Relaxed structures from a DFT study of Cl on Bi's site in free-standing monolayer BiOCl

They can include metastable forms and reference structures, such as a clean host or a free molecule. Learned potentials proposed many of the starting structures, and made any amorphous part.

A slab (Bi49Cl51O50, net moment 2 μB), relaxed in HSE06:
150
Lattice="19.2772 0 0 0 19.2772 0 0 0 21" pbc="T T F"
Cl 0.216 3.823 7.668
Cl 15.36 19.216 7.721
Cl 19.24 0.046 7.818
Cl 3.861 3.806 7.819
Cl 7.708 3.831 7.827
Cl 11.54 3.865 7.812
Cl 15.363 3.915 7.791
Cl 0.028 7.732 7.81
Cl 3.866 7.729 7.812
Cl 7.704 7.711 7.821
Cl 11.537 7.725 7.807
Cl 15.422 7.727 7.806
Cl 0.029 11.551 7.813
Cl 3.864 11.566 7.821
Cl 7.692 11.588 7.822
Cl 11.543 11.568 7.809
Cl 15.428 11.554 7.803
Cl 0.12 15.446 7.789
Cl 7.699 15.437 7.836
Cl 11.54 15.41 7.811
Cl 15.402 15.376 7.791
Cl 3.818 15.486 7.766
Cl 11.546 19.262 7.818
Cl 3.859 19.242 7.881
Cl 7.712 19.262 7.85
Bi 1.815 2.128 9.127
Bi 2.042 17.151 9.09
Bi 9.639 1.93 9.219
Bi 13.507 1.942 9.214
Bi 17.377 1.884 9.205
Bi 5.785 5.783 9.241
Bi 9.645 5.79 9.209
Bi 13.494 5.777 9.195
Bi 17.318 5.795 9.236
Bi 1.938 5.851 9.227
Bi 1.933 9.632 9.224
Bi 5.785 9.63 9.228
Bi 9.633 9.639 9.216
Bi 13.483 9.634 9.207
Bi 17.351 9.635 9.211
Bi 1.921 13.426 9.23
Bi 5.812 13.469 9.242
Bi 9.649 13.493 9.216
Bi 13.489 13.497 9.203
Bi 17.31 13.478 9.211
Bi 9.65 17.347 9.22
Bi 13.486 17.357 9.201
Bi 17.282 17.436 9.159
Bi 5.765 1.943 9.251
Bi 5.802 17.375 9.261
O 17.204 0.007 10.314
O 19.262 2.127 10.314
O 19.265 17.175 10.322
O 1.978 3.886 10.445
O 15.406 5.821 10.448
O 15.413 13.467 10.448
O 1.976 15.399 10.44
O 15.413 17.313 10.448
O 3.869 1.881 10.532
O 7.727 1.919 10.499
O 11.58 1.929 10.472
O 15.4 1.965 10.474
O 5.796 3.845 10.477
O 9.635 3.857 10.475
O 13.472 3.875 10.45
O 17.304 3.902 10.481
O 0.008 5.777 10.457
O 3.867 5.822 10.474
O 7.713 5.777 10.486
O 11.552 5.795 10.468
O 1.93 7.723 10.489
O 5.803 7.712 10.483
O 9.628 7.714 10.468
O 13.477 7.728 10.469
O 17.347 7.701 10.468
O 3.87 9.639 10.484
O 7.712 9.645 10.488
O 11.552 9.645 10.464
O 15.421 9.639 10.462
O 19.273 9.632 10.477
O 1.932 11.552 10.49
O 5.795 11.57 10.484
O 9.629 11.573 10.477
O 13.486 11.555 10.469
O 17.348 11.565 10.467
O 0.005 13.48 10.464
O 3.869 13.48 10.486
O 7.705 13.504 10.486
O 11.563 13.485 10.469
O 5.774 15.429 10.492
O 9.639 15.415 10.485
O 13.482 15.405 10.458
O 17.331 15.371 10.463
O 11.576 17.345 10.476
O 3.84 17.37 10.489
O 7.731 17.352 10.505
O 5.817 19.273 10.549
O 9.662 19.275 10.484
O 13.516 19.273 10.453
O 1.746 19.211 10.706
Bi 11.64 0.006 11.728
Bi 15.534 0.016 11.703
Bi 15.436 3.836 11.744
Bi 19.223 3.776 11.725
Bi 7.73 3.87 11.72
Bi 11.584 3.861 11.725
Bi 7.719 7.713 11.746
Bi 11.565 7.708 11.725
Bi 15.401 7.708 11.727
Bi 19.268 7.673 11.737
Bi 19.268 11.527 11.743
Bi 11.566 11.565 11.729
Bi 15.403 11.555 11.716
Bi 3.872 15.398 11.717
Bi 7.742 15.413 11.742
Bi 11.593 15.419 11.733
Bi 15.427 15.443 11.723
Bi 19.19 15.355 11.725
Cl 0.563 18.913 11.677
Bi 7.82 0.001 11.763
Bi 3.804 3.829 11.764
Bi 3.871 7.694 11.755
Bi 3.867 11.553 11.754
Bi 7.724 11.555 11.751
Bi 4.05 0.068 11.85
Cl 17.329 17.282 13.046
Cl 9.651 1.92 13.144
Cl 13.471 1.949 13.124
Cl 17.274 2.031 13.072
Cl 1.966 5.818 13.116
Cl 5.799 5.81 13.142
Cl 9.629 5.787 13.132
Cl 13.46 5.826 13.125
Cl 17.33 5.821 13.128
Cl 13.488 9.649 13.127
Cl 17.356 9.646 13.123
Cl 1.919 9.651 13.134
Cl 5.798 9.654 13.146
Cl 9.627 9.651 13.14
Cl 1.93 13.484 13.124
Cl 5.774 13.498 13.144
Cl 9.625 13.501 13.137
Cl 13.48 13.474 13.125
Cl 17.379 13.504 13.132
Cl 9.645 17.344 13.148
Cl 13.487 17.317 13.117
Cl 5.742 1.844 13.199
Cl 2.053 2.098 13.163
Cl 5.746 17.398 13.179
Cl 1.899 17.305 13.332

A slab (Bi49Cl51O50), relaxed in HSE06:
150
Lattice="19.2772 0 0 0 19.2772 0 0 0 21" pbc="T T F"
Cl 0.176 3.87 7.699
Cl 15.407 19.101 7.7
Cl 15.346 3.931 7.819
Cl 3.79 15.487 7.753
Cl 19.211 0.066 7.857
Cl 3.869 3.817 7.853
Cl 7.704 3.823 7.874
Cl 11.532 3.862 7.853
Cl 0.021 7.735 7.858
Cl 3.867 7.724 7.856
Cl 7.704 7.709 7.866
Cl 11.542 7.735 7.853
Cl 15.415 7.745 7.853
Cl 3.843 11.549 7.862
Cl 0.019 11.554 7.884
Cl 7.704 11.573 7.871
Cl 11.568 11.573 7.866
Cl 15.455 11.573 7.874
Cl 7.728 15.434 7.862
Cl 11.553 15.41 7.856
Cl 15.46 15.408 7.853
Cl 0.096 15.46 7.884
Cl 3.817 19.18 7.883
Cl 7.723 19.259 7.884
Cl 11.542 19.256 7.858
Bi 1.802 2.099 9.147
Bi 2.165 17.112 9.059
Bi 17.178 17.476 9.147
Bi 17.352 1.926 9.224
Bi 13.485 5.792 9.234
Bi 5.754 1.917 9.308
Bi 9.622 1.926 9.263
Bi 13.469 1.964 9.266
Bi 1.933 5.831 9.258
Bi 5.772 5.766 9.28
Bi 9.633 5.789 9.256
Bi 17.314 5.808 9.266
Bi 1.94 9.62 9.271
Bi 5.791 9.621 9.27
Bi 9.636 9.642 9.262
Bi 13.488 9.645 9.256
Bi 17.351 9.656 9.263
Bi 1.924 13.407 9.312
Bi 5.811 13.467 9.315
Bi 9.657 13.487 9.27
Bi 13.512 13.506 9.281
Bi 17.361 13.524 9.308
Bi 9.658 17.337 9.271
Bi 13.447 17.344 9.258
Bi 5.871 17.354 9.312
O 17.12 0.036 10.311
O 19.241 2.158 10.311
O 9.659 0.005 10.533
O 13.507 -0.002 10.489
O 7.711 1.912 10.539
O 11.577 1.935 10.515
O 15.368 1.991 10.512
O 5.779 3.824 10.519
O 1.971 3.875 10.475
O 9.626 3.853 10.522
O 13.452 3.884 10.487
O 17.287 3.909 10.512
O 0.002 5.771 10.489
O 3.865 5.804 10.517
O 7.705 5.767 10.529
O 11.544 5.8 10.513
O 15.394 5.825 10.487
O 1.931 7.71 10.532
O 5.799 7.705 10.523
O 9.627 7.714 10.513
O 13.477 7.733 10.513
O 17.342 7.7 10.515
O 3.872 9.634 10.528
O 7.713 9.637 10.531
O 19.273 9.618 10.533
O 11.563 9.651 10.513
O 15.424 9.651 10.522
O 5.8 11.561 10.537
O 9.64 11.564 10.531
O 13.51 11.573 10.529
O 17.365 11.566 10.539
O 3.856 13.446 10.514
O 7.716 13.477 10.537
O 11.573 13.478 10.523
O 15.453 13.499 10.519
O 1.945 15.417 10.492
O 5.832 15.421 10.514
O 9.644 15.406 10.528
O 13.473 15.412 10.517
O 3.86 17.331 10.492
O 11.567 17.346 10.532
O 15.403 17.306 10.475
O 3.841 1.853 10.553
O 1.922 11.53 10.552
O 0.025 13.471 10.585
O 17.425 15.436 10.553
O 7.748 17.356 10.552
O 0.021 17.507 10.644
O 1.77 19.256 10.643
O 5.806 19.252 10.585
Cl 0.418 18.86 11.344
Bi 15.499 0.059 11.746
Bi 19.219 3.779 11.745
Bi 7.795 0 11.814
Bi 11.617 0.009 11.78
Bi 3.788 3.805 11.795
Bi 7.714 3.866 11.768
Bi 11.567 3.874 11.772
Bi 15.422 3.856 11.782
Bi 3.869 7.681 11.794
Bi 7.712 7.709 11.787
Bi 11.564 7.714 11.769
Bi 15.403 7.71 11.772
Bi 19.268 7.661 11.779
Bi 0 11.482 11.814
Bi 7.733 11.545 11.807
Bi 3.885 11.553 11.789
Bi 11.569 11.566 11.788
Bi 15.412 11.564 11.768
Bi 7.725 15.392 11.789
Bi 11.597 15.409 11.795
Bi 3.818 15.461 11.831
Bi 15.474 15.49 11.795
Bi 3.973 0.034 11.891
Bi 19.247 15.304 11.89
Cl 2.006 2.015 13.148
Cl 17.259 2.018 13.087
Cl 17.261 17.272 13.148
Cl 5.719 1.83 13.227
Cl 9.645 1.922 13.186
Cl 13.465 1.955 13.169
Cl 1.96 5.789 13.155
Cl 5.792 5.79 13.178
Cl 9.623 5.778 13.176
Cl 13.45 5.827 13.17
Cl 17.323 5.811 13.169
Cl 1.915 9.62 13.19
Cl 5.803 9.633 13.19
Cl 9.636 9.641 13.189
Cl 17.355 9.631 13.186
Cl 13.499 9.654 13.176
Cl 1.926 13.496 13.185
Cl 5.809 13.468 13.189
Cl 9.644 13.474 13.19
Cl 13.487 13.485 13.178
Cl 17.445 13.557 13.227
Cl 13.487 17.317 13.155
Cl 5.781 17.35 13.185
Cl 9.657 17.362 13.19
Cl 2.176 17.1 13.301

A slab (Bi49Cl51O50, charge -1, net moment 1 μB), relaxed in HSE06:
150
Lattice="19.2772 0 0 0 19.2772 0 0 0 21" pbc="T T F"
Cl 0.233 3.88 7.618
Cl 0.215 15.472 7.709
Cl 15.312 19.267 7.715
Cl 11.545 -0.002 7.802
Cl 19.265 0.006 7.826
Cl 3.879 3.808 7.813
Cl 7.697 3.838 7.819
Cl 11.529 3.868 7.783
Cl 15.357 3.925 7.753
Cl 0.031 7.723 7.785
Cl 3.865 7.705 7.793
Cl 7.696 7.694 7.791
Cl 11.534 7.722 7.773
Cl 15.426 7.734 7.765
Cl 0.025 11.557 7.798
Cl 3.853 11.55 7.79
Cl 7.706 11.567 7.794
Cl 11.546 11.562 7.781
Cl 15.436 11.563 7.786
Cl 7.709 15.445 7.808
Cl 11.55 15.409 7.794
Cl 15.388 15.375 7.792
Cl 3.845 15.478 7.839
Cl 7.704 19.272 7.844
Cl 3.88 19.271 7.905
Bi 1.829 2.101 9.15
Bi 9.627 1.922 9.213
Bi 13.5 1.923 9.193
Bi 17.348 1.884 9.18
Bi 1.929 5.826 9.202
Bi 5.794 5.784 9.225
Bi 9.635 5.781 9.199
Bi 13.476 5.781 9.176
Bi 17.294 5.811 9.192
Bi 1.931 9.636 9.216
Bi 5.786 9.638 9.218
Bi 9.63 9.639 9.198
Bi 13.48 9.647 9.195
Bi 17.351 9.65 9.2
Bi 1.946 13.435 9.246
Bi 5.786 13.493 9.247
Bi 9.644 13.49 9.203
Bi 13.499 13.508 9.196
Bi 17.331 13.493 9.246
Bi 1.847 17.171 9.216
Bi 9.642 17.346 9.214
Bi 13.528 17.355 9.205
Bi 17.393 17.409 9.249
Bi 5.73 1.899 9.262
Bi 5.76 17.336 9.269
O 19.236 2.22 10.228
O 17.208 0.026 10.319
O 13.518 0.003 10.449
O 1.992 3.878 10.45
O 13.466 3.883 10.431
O 11.55 5.796 10.45
O 15.392 5.834 10.418
O 19.275 5.769 10.421
O 13.471 7.733 10.448
O 17.344 7.703 10.44
O 11.549 9.64 10.445
O 15.423 9.641 10.442
O 19.273 17.156 10.378
O 9.661 0.001 10.477
O 7.724 1.919 10.5
O 11.574 1.93 10.461
O 15.396 1.973 10.459
O 5.769 3.847 10.49
O 9.634 3.856 10.467
O 17.271 3.924 10.453
O 3.874 5.799 10.479
O 7.706 5.768 10.473
O 1.928 7.715 10.47
O 5.797 7.709 10.469
O 9.624 7.708 10.453
O 3.866 9.631 10.464
O 7.715 9.63 10.47
O 19.269 9.634 10.464
O 1.924 11.542 10.485
O 5.81 11.554 10.475
O 9.632 11.564 10.455
O 13.482 11.552 10.458
O 17.351 11.573 10.461
O 3.871 13.428 10.47
O 0.011 13.499 10.475
O 7.717 13.489 10.478
O 11.558 13.483 10.457
O 15.413 13.46 10.451
O 1.986 15.385 10.492
O 5.818 15.421 10.476
O 9.64 15.415 10.466
O 13.483 15.402 10.455
O 17.314 15.378 10.503
O 11.578 17.348 10.468
O 15.417 17.318 10.48
O 7.737 17.356 10.499
O 3.862 1.872 10.554
O 3.854 17.386 10.574
O 5.811 19.264 10.565
O 1.752 0.097 10.829
Bi 15.539 0.024 11.696
Bi 19.179 3.845 11.66
Bi 3.86 3.866 11.722
Bi 7.733 3.852 11.725
Bi 11.581 3.855 11.707
Bi 15.409 3.851 11.721
Bi 3.861 7.708 11.738
Bi 7.716 7.713 11.728
Bi 11.56 7.712 11.706
Bi 15.398 7.717 11.699
Bi 19.269 7.706 11.716
Bi 3.873 11.569 11.743
Bi 7.722 11.559 11.735
Bi 11.562 11.57 11.712
Bi 15.403 11.567 11.716
Bi 19.273 11.576 11.735
Bi 7.727 15.411 11.719
Bi 11.585 15.425 11.715
Bi 15.43 15.448 11.748
Bi 11.634 19.275 11.714
Bi 3.819 15.448 11.818
Bi 19.222 15.478 11.755
Bi 7.809 19.274 11.759
Bi 4.034 19.261 11.856
Cl 0.676 0.174 12
Cl 13.464 1.967 13.126
Cl 17.242 2.059 13.087
Cl 1.942 5.823 13.118
Cl 5.782 5.792 13.148
Cl 9.628 5.78 13.133
Cl 13.46 5.831 13.122
Cl 17.323 5.82 13.115
Cl 1.905 9.609 13.132
Cl 5.808 9.616 13.148
Cl 9.635 9.627 13.137
Cl 13.484 9.635 13.125
Cl 17.354 9.621 13.115
Cl 1.979 13.401 13.133
Cl 13.468 13.446 13.132
Cl 17.327 13.443 13.148
Cl 9.645 13.475 13.137
Cl 17.279 17.245 13.102
Cl 13.467 17.321 13.133
Cl 5.787 1.883 13.21
Cl 9.653 1.938 13.151
Cl 5.819 13.437 13.158
Cl 5.807 17.367 13.198
Cl 9.666 17.352 13.152
Cl 2.166 16.971 13.347
Cl 1.952 2.053 13.382

A slab (Bi49Cl51O50, charge -1, net moment 1 μB), relaxed in HSE06:
150
Lattice="19.2772 0 0 0 19.2772 0 0 0 21" pbc="T T F"
Cl 0.151 3.894 7.687
Cl 3.78 15.496 7.732
Cl 15.383 19.126 7.688
Cl 19.217 0.06 7.824
Cl 3.87 3.821 7.828
Cl 7.701 3.826 7.847
Cl 11.528 3.863 7.823
Cl 15.344 3.932 7.789
Cl 0.018 7.739 7.829
Cl 3.867 7.727 7.83
Cl 7.701 7.712 7.837
Cl 11.54 7.737 7.824
Cl 15.414 7.748 7.823
Cl 3.843 11.555 7.837
Cl 7.701 11.576 7.844
Cl 11.565 11.576 7.838
Cl 15.45 11.575 7.847
Cl 7.721 15.434 7.837
Cl 11.55 15.41 7.83
Cl 15.455 15.407 7.828
Cl 11.538 19.259 7.829
Cl 0.018 11.559 7.858
Cl 0.097 15.467 7.851
Cl 3.809 19.179 7.851
Cl 7.717 19.259 7.858
Bi 1.809 2.083 9.145
Bi 2.158 17.12 9.052
Bi 17.194 17.468 9.145
Bi 9.625 1.927 9.25
Bi 17.351 1.926 9.204
Bi 13.475 1.959 9.247
Bi 1.928 5.824 9.241
Bi 9.631 5.789 9.242
Bi 13.485 5.793 9.22
Bi 17.318 5.803 9.247
Bi 9.634 9.643 9.248
Bi 13.488 9.646 9.242
Bi 17.35 9.653 9.25
Bi 13.453 17.349 9.242
Bi 5.755 1.919 9.295
Bi 5.769 5.767 9.264
Bi 1.936 9.62 9.257
Bi 5.787 9.622 9.255
Bi 1.92 13.411 9.301
Bi 5.808 13.469 9.301
Bi 9.655 13.49 9.255
Bi 13.511 13.509 9.264
Bi 17.359 13.523 9.295
Bi 9.658 17.341 9.257
Bi 5.866 17.357 9.301
O 17.125 0.038 10.293
O 19.24 2.152 10.292
O 9.657 0.004 10.516
O 13.506 0 10.473
O 3.837 1.855 10.535
O 7.71 1.914 10.523
O 11.574 1.936 10.497
O 15.37 1.991 10.493
O 5.777 3.828 10.503
O 1.967 3.873 10.46
O 9.627 3.855 10.504
O 13.454 3.884 10.469
O 17.286 3.907 10.493
O 0 5.771 10.473
O 3.862 5.802 10.501
O 7.704 5.771 10.513
O 11.544 5.801 10.495
O 15.393 5.824 10.469
O 1.929 7.71 10.514
O 5.795 7.707 10.507
O 9.626 7.716 10.497
O 13.476 7.733 10.495
O 17.342 7.703 10.497
O 3.868 9.634 10.512
O 7.711 9.638 10.514
O 19.273 9.62 10.516
O 11.561 9.651 10.497
O 15.422 9.65 10.504
O 1.921 11.532 10.536
O 5.797 11.563 10.521
O 9.639 11.566 10.514
O 13.506 11.573 10.513
O 17.363 11.567 10.523
O 3.854 13.452 10.502
O 7.714 13.48 10.521
O 11.571 13.482 10.507
O 15.45 13.5 10.503
O 1.939 15.421 10.481
O 5.825 15.423 10.502
O 9.643 15.409 10.512
O 13.476 15.415 10.501
O 17.422 15.44 10.535
O 3.856 17.337 10.481
O 11.567 17.348 10.514
O 15.404 17.31 10.46
O 7.745 17.356 10.536
O 0.023 13.472 10.57
O 0.006 17.509 10.636
O 1.768 19.271 10.635
O 5.805 19.255 10.57
Cl 0.418 18.859 11.35
Bi 15.503 0.059 11.723
Bi 19.219 3.774 11.723
Bi 11.562 7.715 11.749
Bi 7.79 0.004 11.794
Bi 11.618 0.011 11.759
Bi 3.79 3.812 11.774
Bi 7.711 3.867 11.75
Bi 11.566 3.874 11.75
Bi 15.419 3.859 11.759
Bi 3.864 7.684 11.773
Bi 7.71 7.709 11.767
Bi 15.403 7.711 11.75
Bi 19.266 7.66 11.759
Bi 7.73 11.547 11.786
Bi 19.274 11.487 11.794
Bi 3.88 11.554 11.773
Bi 11.569 11.567 11.767
Bi 15.411 11.566 11.75
Bi 7.724 15.397 11.773
Bi 11.594 15.413 11.773
Bi 3.823 15.456 11.813
Bi 15.467 15.487 11.775
Bi 3.963 0.033 11.872
Bi 19.247 15.314 11.872
Cl 2.003 2.012 13.147
Cl 17.259 2.018 13.083
Cl 17.264 17.276 13.148
Cl 5.726 1.843 13.216
Cl 9.645 1.925 13.182
Cl 13.466 1.954 13.164
Cl 1.955 5.79 13.151
Cl 5.79 5.788 13.175
Cl 9.623 5.78 13.173
Cl 13.452 5.825 13.165
Cl 17.324 5.81 13.164
Cl 1.918 9.621 13.187
Cl 5.798 9.636 13.186
Cl 9.635 9.641 13.184
Cl 17.352 9.631 13.182
Cl 13.497 9.654 13.173
Cl 1.928 13.49 13.18
Cl 5.806 13.471 13.187
Cl 9.641 13.478 13.186
Cl 13.489 13.486 13.175
Cl 17.433 13.55 13.216
Cl 5.785 17.347 13.179
Cl 13.486 17.322 13.151
Cl 9.655 17.359 13.187
Cl 2.18 17.097 13.313

A slab (Bi49Cl51O50, charge -2), relaxed in HSE06:
150
Lattice="19.2772 0 0 0 19.2772 0 0 0 21" pbc="T T F"
Cl 15.291 -0.001 7.614
Cl 0.172 3.884 7.603
Cl 0.161 15.383 7.608
Cl 19.261 -0.002 7.747
Cl 7.704 3.816 7.725
Cl 11.534 3.857 7.701
Cl 15.369 3.913 7.687
Cl 0.016 7.719 7.715
Cl 3.848 7.716 7.697
Cl 7.714 7.705 7.695
Cl 11.546 7.714 7.682
Cl 15.427 7.721 7.69
Cl 0.015 11.553 7.716
Cl 3.847 11.558 7.698
Cl 7.713 11.569 7.696
Cl 11.546 11.56 7.683
Cl 15.426 11.551 7.69
Cl 11.534 15.416 7.701
Cl 15.369 15.361 7.688
Cl 7.704 15.456 7.726
Cl 11.532 19.275 7.718
Cl 3.87 3.818 7.766
Cl 3.865 15.454 7.768
Cl 7.684 19.273 7.773
Cl 3.839 19.274 7.853
Bi 13.51 1.919 9.131
Bi 17.369 1.882 9.135
Bi 9.634 5.782 9.129
Bi 13.492 5.772 9.116
Bi 1.925 9.638 9.137
Bi 5.79 9.638 9.135
Bi 9.633 9.637 9.114
Bi 13.484 9.637 9.119
Bi 17.354 9.638 9.129
Bi 9.634 13.493 9.13
Bi 13.493 13.501 9.116
Bi 13.51 17.353 9.131
Bi 17.372 17.388 9.137
Bi 5.746 1.925 9.232
Bi 9.629 1.92 9.152
Bi 1.848 2.043 9.176
Bi 1.942 5.806 9.168
Bi 5.774 5.768 9.17
Bi 17.331 5.781 9.153
Bi 1.943 13.471 9.169
Bi 5.774 13.507 9.171
Bi 17.334 13.494 9.154
Bi 1.852 17.236 9.183
Bi 5.745 17.351 9.233
Bi 9.628 17.354 9.152
O 17.18 -0.002 10.219
O 19.242 2.192 10.218
O 19.244 17.082 10.222
O 13.514 -0.002 10.376
O 7.724 1.906 10.438
O 11.571 1.926 10.394
O 15.398 1.971 10.398
O 1.987 3.877 10.444
O 5.827 3.854 10.405
O 9.632 3.853 10.391
O 13.466 3.877 10.369
O 17.287 3.908 10.42
O 0.001 5.76 10.399
O 7.719 5.786 10.403
O 11.55 5.792 10.377
O 15.399 5.821 10.362
O 3.872 5.852 10.388
O 1.914 7.727 10.403
O 5.812 7.724 10.393
O 9.636 7.711 10.37
O 13.477 7.725 10.375
O 17.347 7.7 10.381
O 3.862 9.637 10.372
O 7.723 9.637 10.38
O 11.554 9.637 10.364
O 15.422 9.636 10.368
O 19.262 9.636 10.393
O 1.914 11.546 10.404
O 13.478 11.548 10.375
O 5.812 11.55 10.394
O 9.636 11.562 10.37
O 17.347 11.572 10.381
O 3.872 13.423 10.391
O 0.001 13.512 10.401
O 7.718 13.488 10.404
O 11.551 13.482 10.378
O 15.399 13.453 10.363
O 1.986 15.396 10.447
O 5.825 15.42 10.408
O 9.632 15.42 10.392
O 13.466 15.397 10.369
O 17.288 15.366 10.42
O 11.572 17.347 10.395
O 15.398 17.303 10.398
O 7.724 17.366 10.439
O 9.655 19.275 10.417
O 3.846 1.896 10.533
O 3.843 17.378 10.535
O 5.774 19.275 10.529
O 1.813 -0.002 10.652
Bi 11.576 3.854 11.635
Bi 7.717 7.718 11.649
Bi 11.56 7.71 11.629
Bi 15.404 7.708 11.629
Bi 7.717 11.557 11.65
Bi 11.56 11.564 11.629
Bi 15.406 11.567 11.629
Bi 11.576 15.42 11.636
Bi 11.621 19.275 11.646
Bi 15.541 19.275 11.616
Bi 7.777 -0.001 11.705
Bi 15.416 3.836 11.667
Bi 19.205 3.803 11.651
Bi 7.713 3.866 11.653
Bi 3.866 7.707 11.65
Bi 19.274 7.704 11.653
Bi 3.866 11.567 11.651
Bi 19.275 11.57 11.654
Bi 7.714 15.41 11.654
Bi 15.417 15.436 11.667
Bi 19.21 15.472 11.655
Bi 3.938 0.002 11.799
Bi 3.804 3.827 11.776
Bi 3.807 15.447 11.778
Cl 0.678 -0.001 11.886
Cl 17.229 2.05 13.043
Cl 17.23 17.223 13.044
Cl 5.827 1.925 13.139
Cl 9.667 1.924 13.094
Cl 13.457 1.962 13.071
Cl 5.833 5.844 13.098
Cl 9.65 5.799 13.075
Cl 13.455 5.832 13.068
Cl 17.315 5.826 13.08
Cl 1.976 5.886 13.066
Cl 1.894 9.636 13.071
Cl 5.826 9.636 13.083
Cl 9.651 9.637 13.073
Cl 13.482 9.636 13.061
Cl 17.343 9.635 13.059
Cl 1.974 13.383 13.067
Cl 5.831 13.429 13.099
Cl 13.455 13.441 13.068
Cl 17.313 13.445 13.08
Cl 9.65 13.473 13.075
Cl 5.824 17.344 13.14
Cl 9.668 17.348 13.095
Cl 13.457 17.312 13.071
Cl 2.24 2.379 13.397
Cl 2.23 16.89 13.396

A slab (Bi49Cl51O50, charge -2), relaxed in HSE06:
150
Lattice="19.2772 0 0 0 19.2772 0 0 0 21" pbc="T T F"
Cl 3.982 0.006 7.106
Cl 19.271 3.996 7.109
Cl 19.258 15.288 7.114
Cl 15.274 19.271 7.11
Cl 0.005 0.01 7.153
Cl 7.738 0.002 7.19
Cl 3.91 3.925 7.178
Cl 7.732 3.874 7.181
Cl 11.555 3.869 7.173
Cl 15.355 3.911 7.179
Cl 3.86 7.741 7.183
Cl 7.726 7.735 7.175
Cl 11.562 7.735 7.172
Cl 15.411 7.74 7.187
Cl 19.266 7.743 7.197
Cl 3.854 11.558 7.174
Cl 7.729 11.565 7.173
Cl 11.572 11.577 7.171
Cl 15.412 11.579 7.196
Cl 19.262 11.566 7.202
Cl 3.899 15.36 7.178
Cl 7.737 15.417 7.18
Cl 11.573 15.419 7.191
Cl 15.371 15.38 7.192
Cl 11.559 19.275 7.195
Bi 1.885 1.894 8.631
Bi 5.746 1.925 8.62
Bi 9.623 1.931 8.616
Bi 17.41 1.876 8.635
Bi 13.492 1.962 8.583
Bi 1.922 5.761 8.621
Bi 5.769 5.779 8.612
Bi 9.63 5.793 8.611
Bi 13.497 5.796 8.604
Bi 17.368 5.754 8.62
Bi 1.921 9.635 8.622
Bi 5.783 9.642 8.612
Bi 9.635 9.645 8.605
Bi 13.496 9.642 8.613
Bi 17.359 9.643 8.623
Bi 1.953 13.503 8.592
Bi 5.779 13.512 8.606
Bi 9.631 13.504 8.611
Bi 13.476 13.483 8.595
Bi 17.366 13.539 8.615
Bi 1.861 17.422 8.632
Bi 5.746 17.374 8.616
Bi 9.631 17.367 8.616
Bi 13.524 17.37 8.605
Bi 17.382 17.395 8.65
O 2.072 0.012 9.727
O 17.177 0.009 9.745
O 0.003 2.083 9.73
O 19.272 17.193 9.746
O 13.512 0.018 9.848
O 3.873 13.47 9.848
O 5.767 0.005 9.861
O 9.635 0.006 9.871
O 7.708 1.93 9.871
O 11.563 1.934 9.86
O 3.871 1.975 9.882
O 15.381 1.978 9.874
O 1.964 3.883 9.885
O 5.809 3.88 9.861
O 9.635 3.863 9.856
O 13.467 3.886 9.853
O 17.306 3.869 9.888
O 3.871 5.819 9.862
O 7.722 5.804 9.87
O 11.552 5.804 9.865
O 15.401 5.809 9.866
O 19.274 5.772 9.867
O 1.92 7.717 9.875
O 5.794 7.733 9.871
O 9.64 7.728 9.86
O 13.485 7.73 9.868
O 17.35 7.715 9.873
O 3.852 9.647 9.859
O 7.719 9.648 9.859
O 11.563 9.65 9.862
O 15.423 9.648 9.869
O 19.272 9.645 9.879
O 1.92 11.573 9.867
O 5.795 11.561 9.868
O 9.643 11.57 9.861
O 13.488 11.566 9.868
O 17.35 11.583 9.877
O 0.007 13.528 9.862
O 7.723 13.492 9.867
O 11.557 13.497 9.865
O 15.394 13.497 9.879
O 1.965 15.392 9.878
O 5.808 15.412 9.857
O 9.638 15.432 9.862
O 13.489 15.403 9.874
O 17.306 15.423 9.91
O 3.866 17.315 9.879
O 15.409 17.319 9.906
O 7.708 17.36 9.868
O 11.572 17.358 9.869
Bi 15.437 0.077 11.039
Bi 3.709 0.003 11.116
Bi 7.666 0.009 11.116
Bi 11.563 0.011 11.119
Bi 0.005 3.73 11.111
Bi 7.695 3.862 11.117
Bi 11.563 3.862 11.112
Bi 15.42 3.879 11.131
Bi -0.001 7.677 11.124
Bi 3.853 7.706 11.12
Bi 7.708 7.718 11.121
Bi 11.562 7.717 11.118
Bi 15.427 7.708 11.122
Bi 0.002 11.576 11.125
Bi 3.856 11.58 11.112
Bi 7.708 11.573 11.119
Bi 11.561 11.572 11.116
Bi 15.429 11.558 11.128
Bi 7.695 15.434 11.115
Bi 11.549 15.441 11.125
Bi 15.357 15.368 11.09
Bi 0.072 15.464 11.051
Bi 3.855 15.454 11.146
Bi 3.835 3.84 11.151
Cl 9.652 1.927 12.541
Cl 2.042 2.044 12.526
Cl 13.448 1.959 12.545
Cl 1.915 9.658 12.546
Cl 1.95 13.469 12.549
Cl 2.062 17.247 12.528
Cl 9.656 17.355 12.545
Cl 5.832 1.969 12.551
Cl 17.258 2.055 12.606
Cl 1.958 5.839 12.554
Cl 5.825 5.833 12.557
Cl 9.645 5.806 12.551
Cl 13.464 5.82 12.555
Cl 17.305 5.839 12.554
Cl 5.8 9.652 12.552
Cl 9.648 9.653 12.554
Cl 13.491 9.657 12.555
Cl 17.343 9.657 12.55
Cl 5.821 13.466 12.554
Cl 9.652 13.498 12.553
Cl 13.481 13.492 12.561
Cl 17.323 13.453 12.592
Cl 5.826 17.312 12.55
Cl 13.454 17.337 12.566
Cl 17.583 18.649 13.531
Cl 17.547 16.662 13.894
